Relaxed structures from a DFT study of an O vacancy near the interface of HfO2/SiO2 on Si(110)

They can include metastable forms and reference structures, such as a clean host or a free molecule. Learned potentials proposed many of the starting structures, and made any amorphous part.

A reaction's end (H6Hf34O129Si122), relaxed in r2SCAN:
291
Lattice="10.8885 0 0 0 11.549 0 -0.6497 0.8591 35.8661" pbc="T T T"
Si 2.425 5.853 0.16
Si 2.566 9.865 0.248
Si 8.043 5.998 0.283
Si 1.201 7.909 0.312
Si 6.739 7.978 0.266
Si 7.933 10.04 0.342
Si 6.782 3.961 0.351
Si 6.524 0.379 0.523
Si 2.61 2.136 0.474
Si 8.129 2.052 0.524
Si 1.132 3.942 0.536
Si 1.256 0.227 0.573
Si 3.955 5.966 2.079
Si 5.334 7.912 2.189
Si 3.913 9.805 2.225
Si 5.382 4.07 2.28
Si 9.365 5.982 2.276
Si 10.756 7.917 2.286
Si 9.363 9.856 2.274
Si 5.21 0.208 2.402
Si 9.468 2.102 2.424
Si 3.959 2.181 2.381
Si 10.727 4.059 2.449
Si 10.8 0.174 2.477
Si 2.629 5.991 4.119
Si 6.676 0.189 4.242
Si 6.696 4.074 4.234
Si 8.042 6 4.216
Si 1.224 7.895 4.215
Si 6.651 7.899 4.167
Si 2.602 9.8 4.21
Si 8.032 9.812 4.218
Si 1.278 0.19 4.343
Si 8.023 2.121 4.268
Si 2.577 2.161 4.279
Si 1.242 4.094 4.311
Si 5.33 4.066 6.15
Si 3.96 5.985 6.1
Si 9.396 5.995 6.146
Si 5.324 7.902 6.108
Si 3.974 9.822 6.139
Si 5.323 0.205 6.152
Si 10.763 0.198 6.221
Si 3.974 2.139 6.165
Si 9.406 2.134 6.194
Si 10.76 4.073 6.227
Si -0.107 7.9 6.161
Si 9.399 9.817 6.158
Si 6.655 7.903 8.043
Si 1.263 0.2 8.117
Si 6.676 0.211 8.071
Si 2.614 2.135 8.083
Si 8.052 2.133 8.129
Si 1.255 4.057 8.144
Si 6.684 4.056 8.082
Si 2.623 5.969 8.069
Si 8.033 5.993 8.056
Si 1.279 7.912 8.071
Si 2.63 9.835 8.086
Si 8.029 9.823 8.086
Si 9.478 6.012 9.906
Si 3.93 2.139 10.028
Si 9.469 2.134 10.039
Si 5.348 4.031 10.025
Si 3.951 5.934 10.04
Si -0.077 7.934 9.983
Si 5.277 7.889 9.956
Si 9.415 9.83 10.003
Si -0.111 11.742 10.02
Si 5.317 11.763 9.986
Si -0.105 4.084 10.081
Si 3.952 9.839 10.055
Si 6.922 4.031 11.806
Si 8.144 6 11.784
Si 6.739 7.866 11.767
Si 6.759 11.785 11.831
Si 2.434 2.195 11.881
Si 1.281 7.885 11.91
Si 8.056 9.806 11.931
Si 8.186 2.07 12.004
Si 2.574 5.951 11.994
Si 2.579 9.857 12.015
Si 1.178 11.747 11.976
Si 1.067 4.077 12.15
Si 5.476 4.205 13.546
Si 5.255 0.497 13.559
Si 3.97 2.44 13.559
Si 5.419 8.02 13.655
Si 4.204 9.973 13.741
Si 9.298 5.969 13.807
Si 4.097 6.057 13.793
Si -0.082 7.768 13.791
Si 9.454 9.648 13.848
Si -0.117 11.619 13.957
H 2.483 0.612 14.188
Si 9.269 1.873 14.159
Si 10.48 3.976 14.181
H 2.835 0.735 14.833
H 5.932 0.784 14.826
H 8.293 6.192 14.884
O 6.371 8.277 14.963
O 3.403 2.86 15.094
O 5.722 4.063 15.219
O 0.79 7.796 15.213
O 3.556 5.544 15.298
O 8.735 9.281 15.295
O 8.242 1.497 15.421
O 3.996 9.763 15.371
O 0.286 4.235 15.687
Si 4.185 4.11 15.843
Si 7.247 9.217 15.933
O 6.834 10.787 16.058
Si 0.909 11.424 16.094
Si 7.588 0.576 16.614
Si 0.876 8.553 16.629
O 0.224 10.037 16.602
O 2.447 11.296 16.666
Si 3.359 9.966 16.818
O 0.399 1.148 16.918
O 2.416 8.673 17.101
Si -0.135 4.478 17.221
O 4.089 3.971 17.429
O 9.398 5.368 17.354
O 7.124 8.521 17.368
O 6.498 1.403 17.509
O 8.745 11.619 17.633
O 0.052 7.825 17.778
O 10.391 3.137 18.04
O 1.056 5.197 18.058
O 4.377 10.077 18.076
Si 0.458 1.879 18.34
O 7.024 5.877 18.624
Si 8.614 5.745 18.695
O 1.922 2.27 18.943
Si 6.489 1.793 19.093
O 8.949 7.322 19.151
Hf 6.814 7.928 19.188
O 7.281 3.16 19.327
Hf 3.629 3.705 19.32
Si 10.468 7.932 19.299
Hf 9.107 11.098 19.481
O -0.112 0.958 19.588
O 4.729 7.958 19.611
Si 4.168 9.538 19.612
O 4.976 2.05 19.727
Si 1.213 5.479 19.668
O 2.801 5.568 19.887
O 7.694 9.604 19.889
O 7.242 0.607 19.953
O 10.368 9.4 19.975
O 8.972 4.98 20.081
O 0.503 6.883 20.113
O 2.673 9.803 20.124
O 0.555 4.267 20.511
O 4.991 4.773 20.465
Hf 6.962 4.546 20.711
O 5.192 10.172 20.69
Hf 1.566 1.473 21.043
O 6.643 6.717 20.998
O 2.961 2.95 21.104
Hf 4.423 6.638 21.374
O 9.006 11.286 21.516
Hf 6.875 10.77 21.583
O 3.129 12.034 21.768
Hf 10.054 4.656 21.925
Hf 4.548 2.098 21.962
O 6.35 3.056 22.043
O 3.035 7.963 21.996
O 0.678 11.205 21.985
O 9.487 7.446 22.089
Hf 2.436 10.001 22.128
Hf 9.944 9.429 22.232
O 8.028 5.025 22.518
O 7.742 9.215 22.594
O 5.618 12.006 22.615
O 9.408 2.876 22.686
O 0.982 2.161 22.812
O 3.372 5.574 22.774
Hf 7.677 7.124 22.81
O 0.899 8.78 22.943
O 0.483 5.545 22.988
O 5.551 7.408 23.081
Hf 10.105 0.879 23.222
Hf 1.743 6.98 23.44
O 3.724 2.89 23.702
Hf 7.537 2.911 23.737
O 3.745 10.019 23.74
O 8.192 0.974 23.872
O 9.753 10.494 23.889
O 5.95 4.684 24.434
Hf 3.984 4.836 24.514
Hf 4.837 8.493 24.606
O 6.244 10.124 24.628
Hf 4.934 11.678 24.565
Hf 1.873 2.296 24.723
O 8.3 6.732 24.744
O 6.014 1.876 24.788
O 3.292 7.114 24.82
O 0.154 1.15 25
O 3.095 0.773 25.243
O 2.051 4.277 25.252
O 0.65 6.812 25.353
Hf 8.237 10.546 25.399
O 7.928 3.52 25.634
Hf 7.121 5.447 26.007
O 5.833 7.085 25.984
O 9.671 9.223 25.995
Hf 9.763 7.344 26.114
O 8.841 12.039 26.474
O 3.868 5.411 26.635
O 4.469 9.233 26.591
O 5.229 11.808 26.626
Hf 6.422 2.341 26.733
Hf 1.724 5.676 26.785
O 1.567 2.053 26.874
Hf -0.139 12.072 27.041
O 7.338 9.844 27.071
O 4.377 2.566 27.177
O 8.549 6.142 27.325
Hf 3.223 0.801 27.399
O 6.207 4.274 27.399
O 1.711 10.84 27.363
Hf 4.431 7.334 27.451
O 0.115 4.675 27.555
O 2.417 7.543 27.596
Hf 5.687 10.204 27.908
O -0.16 7.429 27.982
Hf 1.097 9.044 28.256
Hf 4.37 4.179 28.412
O 6.795 1.64 28.514
O -0.459 1.759 28.48
O 2.432 4.56 28.461
O 10.363 10.457 28.464
Hf 1.011 3.047 28.691
O 5.33 8.498 28.929
Hf 9.75 5.682 28.97
O 4.878 6.057 29.021
O 4.266 11.439 29.007
O 2.612 1.843 29.252
O 8.238 4.625 29.722
O 8.022 11.295 29.659
Si 9.488 10.638 29.827
Si 7.292 1.161 29.962
O 0.178 4.352 30.12
O 1.722 8.977 30.066
O 4.667 3.298 30.308
O 9.192 9.166 30.323
Hf 4.088 1.145 30.579
O 8.326 2.192 30.627
O 9.73 6.738 30.649
Hf 5.342 7.218 30.627
O 6.011 0.915 30.91
O -0.487 11.472 30.864
O 7.209 7.537 31.042
Si 8.161 3.745 31.068
Si 8.771 7.899 31.205
O 3.982 8.407 31.365
Si 2.386 8.489 31.479
O 0.423 2.311 31.604
Si 0.046 3.897 31.689
Si 5.18 4.048 31.707
O 4.81 5.595 31.705
O 6.778 3.906 31.878
O 1.797 7.033 31.879
Si -0.224 0.897 32.11
O 9.385 4.08 32.104
O 3.282 11.768 32.107
O 1.105 4.65 32.648
O 8.992 8.339 32.75
O 1.98 9.502 32.663
O 4.424 3.101 32.813
O 9.292 1.129 32.93
Si 2.273 11.022 33.128
O 0.855 11.788 33.1
Si 1.297 6.191 33.155
O -0.168 6.627 33.649
Si 9.595 7.684 34.076
Si 4.373 3.057 34.443
O 2.289 6.405 34.446
Si 8.986 1.161 34.507
O 2.756 10.945 34.687
O 8.165 2.502 34.923
O 2.831 3.065 34.929
O 5.137 4.408 34.948
O 8.445 6.885 34.883
H 5.183 8.812 34.944
O 8.207 11.336 34.9
O 5.061 1.691 34.998
O -0.612 8.837 34.991
O -0.489 1.264 35.247
H -0.467 4.622 35.268

A reaction's end (H6Hf34O129Si122), relaxed in r2SCAN:
291
Lattice="10.8885 0 0 0 11.549 0 -0.6497 0.8591 35.8661" pbc="T T T"
Si 2.361 5.863 0.17
Si 2.511 9.877 0.249
Si 6.721 3.972 0.328
Si 7.982 6.013 0.251
Si 1.145 7.923 0.315
Si 6.664 7.984 0.253
Si 7.86 10.044 0.334
Si 6.455 0.385 0.519
Si 2.545 2.148 0.451
Si 8.062 2.056 0.502
Si 1.061 3.952 0.525
Si 1.194 0.236 0.557
Si 3.879 5.977 2.08
Si 5.257 7.923 2.179
Si 3.839 9.817 2.23
Si 5.31 4.083 2.257
Si 9.288 5.994 2.257
Si 10.678 7.931 2.275
Si 9.282 9.867 2.266
Si 5.133 0.223 2.396
Si 9.388 2.111 2.409
Si 3.882 2.197 2.366
Si 10.647 4.069 2.433
Si 10.721 0.185 2.451
Si 2.538 6.004 4.112
Si 6.584 0.204 4.241
Si 6.607 4.089 4.215
Si 7.954 6.014 4.197
Si 1.135 7.91 4.207
Si 6.563 7.911 4.16
Si 2.514 9.813 4.206
Si 7.939 9.828 4.207
Si 1.192 0.204 4.316
Si 7.932 2.135 4.25
Si 2.491 2.176 4.263
Si 1.152 4.107 4.3
Si 5.23 4.083 6.125
Si 3.858 6.001 6.096
Si 9.296 6.011 6.135
Si 5.224 7.916 6.099
Si 10.676 7.918 6.144
Si 3.875 9.836 6.143
Si 9.295 9.834 6.145
Si 5.222 0.221 6.151
Si 10.661 0.215 6.176
Si 9.304 2.15 6.177
Si 3.874 2.157 6.16
Si 10.659 4.088 6.211
Si 7.924 6.012 8.044
Si 6.545 7.92 8.038
Si 1.151 0.219 8.063
Si 6.567 0.227 8.076
Si 2.504 2.152 8.08
Si 7.942 2.151 8.111
Si 1.141 4.074 8.133
Si 6.575 4.075 8.056
Si 2.501 5.994 8.057
Si 1.159 7.933 8.057
Si 7.919 9.838 8.075
Si 2.515 9.851 8.085
Si 9.352 6.031 9.909
Si 5.158 7.914 9.949
Si 10.657 11.757 9.941
Si 9.341 2.149 10.029
Si 3.814 2.157 10.037
Si 5.204 4.068 9.972
Si 3.824 5.966 10.024
Si 10.693 7.95 9.972
Si 9.293 9.847 9.995
Si 5.192 11.773 9.989
Si 10.66 4.101 10.065
Si 3.824 9.857 10.069
Si 6.741 4.092 11.751
Si 8.009 6.036 11.79
Si 6.603 7.901 11.774
Si 7.957 2.133 11.937
Si 2.307 2.202 11.892
Si 1.184 7.894 11.883
Si 7.946 9.821 11.943
Si 1.061 11.763 11.869
Si 6.596 11.789 11.858
Si 2.485 5.97 12.005
Si 0.96 4.101 12.12
Si 2.461 9.87 12.052
Si 5.322 4.164 13.521
Si 5.108 0.48 13.629
Si 3.801 2.399 13.618
Si 10.446 11.751 13.65
Si 5.329 8.042 13.707
Si 9.196 6.006 13.8
Si 4.009 6.053 13.831
Si -0.126 7.756 13.787
Si 9.412 9.652 13.833
Si 4.066 9.969 13.832
Si 9.027 1.982 14.045
Si 10.363 4.001 14.112
H 0.446 0.556 14.759
H 5.832 0.742 14.877
H 8.215 6.223 14.902
O 6.349 8.345 14.96
H 2.412 0.504 15.067
O 3.279 2.846 15.155
O 5.63 4.011 15.183
O 0.806 7.661 15.176
O 3.493 5.526 15.341
O 8.755 9.329 15.314
O 8.156 1.534 15.399
O 3.899 9.828 15.482
O 0.228 4.197 15.592
Si 4.12 4.083 15.868
Si 7.267 9.23 15.949
O 0.885 10.15 15.909
O 6.845 10.793 16.117
Si 1.657 11.562 16.216
Si 1.047 8.629 16.445
Si 7.606 0.597 16.629
O 0.696 1.072 16.942
Si 3.52 9.786 17.038
Si -0.099 4.449 17.146
O 2.508 8.501 17.154
O 9.438 5.333 17.344
O 7.203 8.469 17.351
O 2.747 11.168 17.37
O 6.523 1.403 17.549
O 4.108 3.937 17.454
O -0.058 8.377 17.589
O 8.812 11.677 17.616
O 1.098 5.231 17.912
O 10.497 3.085 17.957
O 4.675 9.721 18.171
Si 0.58 1.86 18.33
O 7.102 5.887 18.641
Si 8.695 5.758 18.694
O 1.998 2.308 18.998
Si 6.544 1.796 19.128
O 9.06 7.346 19.077
Si 10.532 8.085 19.132
Hf 6.892 7.927 19.186
O 7.357 3.154 19.346
Hf 3.685 3.719 19.364
Si 1.299 5.575 19.509
Hf 9.153 11.145 19.48
O -0.027 0.957 19.575
O 4.826 7.812 19.747
Si 4.295 9.386 19.735
O 5.044 2.055 19.777
O 2.878 5.567 19.782
O 0.682 7.056 19.8
O 7.755 9.62 19.873
O 7.289 0.6 19.982
O 10.405 9.462 19.977
O 9.036 5.005 20.088
O 2.795 9.734 20.147
O 0.606 4.445 20.426
O 5.066 4.768 20.542
Hf 7.052 4.54 20.732
O 5.288 10.041 20.824
Hf 1.67 1.43 21.046
O 6.788 6.701 21.028
O 3.026 2.947 21.149
Hf 4.578 6.614 21.487
O 9.092 11.295 21.521
Hf 6.974 10.752 21.629
O 3.235 12.006 21.763
Hf 10.159 4.665 21.909
Hf 4.637 2.1 21.979
O 0.779 11.173 21.978
O 6.445 3.045 22.064
O 9.627 7.409 22.069
O 3.165 7.943 22.066
Hf 10.06 9.413 22.207
Hf 2.546 9.976 22.152
O 8.137 5.003 22.543
O 7.878 9.188 22.589
O 5.703 12.003 22.622
O 9.508 2.861 22.658
O 1.07 2.128 22.808
O 3.442 5.549 22.83
Hf 7.819 7.108 22.812
O 1.001 8.759 22.943
O 0.584 5.525 22.999
O 5.687 7.379 23.13
Hf 10.191 0.862 23.209
Hf 1.836 6.961 23.474
O 3.801 2.867 23.734
Hf 7.645 2.904 23.741
O 3.833 10.018 23.77
O 8.284 0.962 23.872
O 9.846 10.474 23.875
O 6.025 4.674 24.446
Hf 4.059 4.797 24.555
Hf 4.928 8.486 24.626
O 6.344 10.124 24.599
Hf 5.019 11.676 24.576
Hf 1.942 2.277 24.737
O 6.105 1.869 24.788
O 8.393 6.728 24.76
O 3.381 7.125 24.858
O 0.222 1.135 25.002
O 3.169 0.755 25.257
O 2.112 4.258 25.279
O 0.724 6.799 25.372
Hf 8.332 10.532 25.389
O 8.01 3.512 25.645
Hf 7.197 5.442 26.01
O 5.911 7.074 26.007
O 9.784 9.228 26.01
Hf 9.841 7.344 26.134
O 8.901 12.025 26.478
O 4.562 9.235 26.596
O 5.319 11.799 26.635
Hf 6.493 2.337 26.732
O 3.925 5.403 26.654
Hf 1.783 5.663 26.812
O 1.628 2.033 26.883
O 7.412 9.802 27.042
Hf -0.074 12.058 27.044
O 4.435 2.559 27.167
O 8.615 6.138 27.337
Hf 3.291 0.783 27.407
O 6.269 4.27 27.394
O 1.769 10.829 27.376
Hf 4.494 7.334 27.456
O 0.172 4.658 27.572
O 2.48 7.541 27.616
Hf 5.787 10.197 27.92
O -0.091 7.405 27.999
Hf 1.147 9.036 28.265
Hf 4.434 4.166 28.412
O -0.405 1.743 28.483
O 6.818 1.66 28.531
O 2.492 4.539 28.478
O -0.481 10.448 28.469
Hf 1.063 3.032 28.698
O 5.388 8.496 28.939
Hf 9.795 5.66 28.984
O 4.932 6.048 29.022
O 4.329 11.425 29.012
O 2.656 1.814 29.259
O 8.026 11.283 29.619
O 8.27 4.613 29.729
Si 9.493 10.619 29.807
Si 7.314 1.153 29.968
O 0.212 4.318 30.136
O 1.74 8.974 30.085
O 4.7 3.274 30.304
O 9.166 9.141 30.27
Hf 4.117 1.121 30.591
O 8.356 2.178 30.63
Hf 5.365 7.202 30.634
O 9.765 6.731 30.652
O 6.044 0.897 30.928
O -0.511 11.449 30.871
Si 8.178 3.73 31.072
O 7.232 7.49 31.055
Si 8.788 7.885 31.189
O 3.993 8.382 31.37
Si 2.399 8.474 31.495
O 0.418 2.284 31.641
Si 0.056 3.873 31.707
Si 5.192 4.028 31.706
O 4.824 5.575 31.702
O 6.79 3.882 31.88
O 1.791 7.024 31.892
Si -0.249 0.87 32.121
O 9.394 4.069 32.113
O 3.272 11.763 32.117
O 1.097 4.645 32.672
O 9.012 8.365 32.721
O 2.004 9.484 32.684
O 4.407 3.086 32.798
O 9.255 1.099 32.922
Si 2.263 11.012 33.137
O 0.827 11.746 33.104
Si 1.272 6.191 33.167
O -0.199 6.628 33.651
Si 9.566 7.697 34.062
Si 4.317 3.059 34.428
Si 8.927 1.154 34.494
O 2.25 6.416 34.465
O 2.728 10.953 34.703
O 8.101 2.496 34.905
O 2.771 3.074 34.906
O 5.076 4.413 34.927
O 8.386 6.917 34.851
H 5.106 8.823 34.932
O 8.143 11.334 34.896
O 4.993 1.692 34.994
O 10.234 8.849 34.984
O -0.545 1.268 35.226
H -0.539 4.638 35.255

A reaction's end (H6Hf34O129Si122), relaxed in r2SCAN:
291
Lattice="10.8885 0 0 0 11.549 0 -0.6497 0.8591 35.8661" pbc="T T T"
Si 2.422 5.845 0.163
Si 2.565 9.857 0.249
Si 8.042 5.989 0.283
Si 1.199 7.901 0.315
Si 6.738 7.968 0.266
Si 7.931 10.031 0.344
Si 6.781 3.953 0.354
Si 6.521 0.37 0.525
Si 8.125 2.043 0.529
Si 2.61 2.126 0.477
Si 1.131 3.932 0.536
Si 1.254 0.218 0.576
Si 3.951 5.954 2.082
Si 5.331 7.901 2.188
Si 3.91 9.793 2.228
Si 5.378 4.058 2.282
Si 9.365 5.969 2.276
Si 10.754 7.905 2.289
Si 9.361 9.845 2.277
Si 5.207 0.196 2.405
Si 9.466 2.089 2.428
Si 3.956 2.169 2.387
Si 10.726 4.046 2.449
Si 10.798 0.162 2.48
Si 2.626 5.976 4.123
Si 6.671 0.174 4.247
Si 6.692 4.059 4.235
Si 8.039 5.985 4.215
Si 1.221 7.881 4.218
Si 6.649 7.884 4.165
Si 2.599 9.785 4.213
Si 8.029 9.798 4.222
Si 1.276 0.175 4.346
Si 2.576 2.146 4.287
Si 8.018 2.106 4.271
Si 1.239 4.078 4.312
Si 3.956 5.968 6.104
Si 9.393 5.976 6.145
Si 5.321 7.884 6.105
Si 3.971 9.804 6.143
Si 5.32 0.187 6.16
Si 10.76 0.181 6.222
Si 3.971 2.121 6.178
Si 9.4 2.115 6.196
Si 5.326 4.048 6.151
Si 10.755 4.054 6.226
Si 10.775 7.883 6.163
Si 9.394 9.801 6.162
Si 6.654 7.884 8.037
Si 2.612 2.113 8.101
Si 8.048 2.111 8.133
Si 1.25 4.032 8.143
Si 6.68 4.034 8.081
Si 2.614 5.948 8.072
Si 8.029 5.972 8.054
Si 1.272 7.893 8.072
Si 2.623 9.814 8.089
Si 8.027 9.806 8.095
Si 1.259 11.729 8.118
Si 6.669 11.74 8.084
Si 9.483 5.984 9.897
Si 5.269 7.868 9.94
Si 9.461 2.1 10.046
Si 5.34 4.01 10.021
Si 3.945 5.913 10.04
Si -0.084 7.912 9.984
Si 9.414 9.815 10.015
Si -0.101 11.721 10.026
Si 5.3 11.739 9.997
Si 3.921 2.12 10.059
Si -0.109 4.053 10.078
Si 3.94 9.814 10.061
Si 6.749 7.835 11.729
Si 6.923 4.008 11.787
Si 8.149 5.977 11.77
Si 2.443 2.186 11.939
Si 1.274 7.856 11.909
Si 8.044 9.785 11.939
Si 6.713 11.747 11.86
Si 8.155 2.033 12.001
Si 2.577 5.929 12.002
Si 2.57 9.821 12.028
Si 1.199 11.733 11.979
Si 1.057 4.066 12.148
Si 5.5 4.156 13.542
Si 5.21 0.417 13.618
Si 3.996 2.38 13.624
Si 5.461 7.967 13.626
Si 4.121 6.009 13.791
Si 9.277 5.975 13.806
Si -0.083 7.757 13.793
Si 9.457 9.635 13.848
Si 4.195 9.879 13.756
Si -0.13 11.613 13.919
Si 9.247 1.868 14.142
Si 10.45 3.987 14.164
H 1.155 2.07 14.483
H 5.924 0.713 14.86
H 1.652 2.376 14.949
H 8.268 6.195 14.878
O 6.464 8.266 14.887
O 3.537 2.798 15.193
O 5.804 4.074 15.212
O 0.801 7.806 15.209
O 3.604 5.5 15.308
O 8.776 9.295 15.322
O 8.227 1.484 15.406
O 4.087 9.538 15.382
O 0.256 4.286 15.663
Si 4.288 4.102 15.879
Si 7.271 9.201 15.92
Si 0.965 11.444 16.001
O 6.851 10.767 16.08
O 2.558 11.285 16.345
Si 7.594 0.571 16.616
Si 0.871 8.583 16.617
O 0.271 10.083 16.562
Si 3.384 9.944 16.756
O 0.519 1.114 16.936
O 2.396 8.709 17.131
Si -0.145 4.489 17.206
O 7.101 8.485 17.341
O 9.383 5.365 17.362
O 6.504 1.403 17.508
O 4.196 4 17.466
O 8.771 11.647 17.627
O 0.011 7.873 17.752
O 10.414 3.12 17.992
O 1.046 5.212 18.041
O 4.341 10.129 18.055
Si 0.496 1.882 18.33
O 7.016 5.886 18.634
Si 8.606 5.757 18.701
O 1.947 2.301 18.948
Si 6.493 1.811 19.088
O 8.943 7.334 19.152
Hf 6.809 7.947 19.18
O 7.273 3.185 19.318
Hf 3.64 3.723 19.331
Si 10.459 7.954 19.284
Hf 9.124 11.124 19.476
O -0.086 0.977 19.585
Si 1.211 5.495 19.65
O 4.724 7.993 19.598
Si 4.158 9.573 19.589
O 4.983 2.059 19.737
O 7.263 0.635 19.948
O 2.799 5.582 19.871
O 7.698 9.631 19.85
O 10.368 9.416 19.972
O 8.971 4.993 20.085
O 0.506 6.905 20.083
O 2.671 9.834 20.128
O 0.552 4.287 20.499
O 4.987 4.792 20.487
Hf 6.959 4.563 20.712
O 5.197 10.214 20.651
O 6.64 6.74 20.994
Hf 1.574 1.496 21.052
O 2.972 2.968 21.118
Hf 4.424 6.664 21.374
O 9.011 11.303 21.511
Hf 6.877 10.789 21.557
O 3.133 12.051 21.781
Hf 10.056 4.671 21.921
Hf 4.558 2.11 21.969
O 6.359 3.067 22.042
O 3.033 7.983 21.994
O 0.68 11.223 21.99
O 9.492 7.46 22.089
Hf 2.437 10.019 22.131
Hf 9.945 9.443 22.226
O 8.031 5.044 22.517
O 7.734 9.227 22.56
O 5.63 12.012 22.615
O 9.413 2.89 22.682
O 0.984 2.179 22.819
O 3.373 5.596 22.773
Hf 7.678 7.143 22.804
O 0.9 8.798 22.944
O 0.488 5.562 22.98
O 5.55 7.424 23.081
Hf 10.107 0.892 23.226
Hf 1.744 6.997 23.439
O 3.727 2.906 23.707
Hf 7.543 2.926 23.737
O 3.755 10.032 23.739
O 8.201 0.995 23.885
O 9.739 10.501 23.884
O 5.951 4.702 24.432
Hf 3.985 4.851 24.512
Hf 4.841 8.505 24.61
O 6.257 10.13 24.635
Hf 4.949 11.686 24.567
Hf 1.881 2.304 24.728
O 8.296 6.765 24.744
O 6.016 1.892 24.785
O 3.292 7.131 24.82
O 0.163 1.149 25.002
O 3.108 0.782 25.246
O 2.052 4.288 25.252
O 0.648 6.821 25.352
Hf 8.246 10.556 25.411
O 7.931 3.538 25.634
Hf 7.122 5.463 26.003
O 5.831 7.098 25.987
O 9.698 9.247 26.006
Hf 9.767 7.364 26.114
O 8.845 12.05 26.483
O 3.866 5.423 26.635
O 4.472 9.247 26.597
O 5.248 11.819 26.63
Hf 6.426 2.356 26.732
Hf 1.722 5.684 26.787
O 1.573 2.059 26.875
Hf -0.131 12.076 27.044
O 7.348 9.837 27.076
O 4.381 2.575 27.178
O 8.554 6.153 27.32
Hf 3.232 0.808 27.401
O 6.205 4.291 27.393
O 1.717 10.848 27.368
Hf 4.431 7.345 27.454
O 0.117 4.678 27.556
O 2.418 7.552 27.596
Hf 5.697 10.209 27.911
O -0.156 7.433 27.98
Hf 1.098 9.052 28.257
Hf 4.372 4.188 28.413
O 6.801 1.672 28.517
O -0.451 1.762 28.483
O 2.434 4.568 28.461
O 10.365 10.462 28.47
Hf 1.015 3.053 28.693
O 5.333 8.506 28.933
Hf 9.751 5.687 28.967
O 4.876 6.066 29.024
O 4.276 11.448 29.008
O 2.617 1.848 29.253
O 8.021 11.31 29.647
O 8.239 4.632 29.722
Si 9.483 10.646 29.828
Si 7.295 1.176 29.961
O 0.179 4.356 30.121
O 1.721 8.979 30.068
O 4.667 3.305 30.309
O 9.172 9.177 30.325
Hf 4.091 1.152 30.582
O 8.332 2.201 30.633
O 9.731 6.75 30.643
Hf 5.34 7.222 30.632
O 6.015 0.926 30.909
O -0.493 11.476 30.868
O 7.207 7.534 31.049
Si 8.163 3.754 31.07
Si 8.769 7.903 31.206
O 3.98 8.412 31.367
Si 2.384 8.493 31.481
O 0.419 2.315 31.606
Si 0.046 3.901 31.689
Si 5.179 4.052 31.71
O 4.807 5.598 31.709
O 6.778 3.914 31.878
O 1.796 7.036 31.882
Si -0.227 0.9 32.113
O 9.386 4.091 32.106
O 3.284 11.771 32.109
O 1.109 4.651 32.648
O 1.976 9.507 32.663
O 4.425 3.099 32.813
O 8.996 8.339 32.75
O 9.29 1.129 32.934
Si 2.273 11.025 33.129
O 0.857 11.793 33.1
Si 1.298 6.191 33.157
O -0.168 6.624 33.651
Si 9.594 7.68 34.077
Si 4.374 3.05 34.444
O 2.289 6.402 34.449
Si 8.983 1.155 34.511
O 2.754 10.944 34.689
O 8.162 2.496 34.928
O 2.832 3.056 34.933
O 5.137 4.4 34.95
O 8.441 6.878 34.88
H 5.183 8.801 34.942
O 8.204 11.329 34.902
O 5.062 1.683 34.998
O -0.615 8.83 34.996
O -0.492 1.256 35.251
H -0.468 4.612 35.266
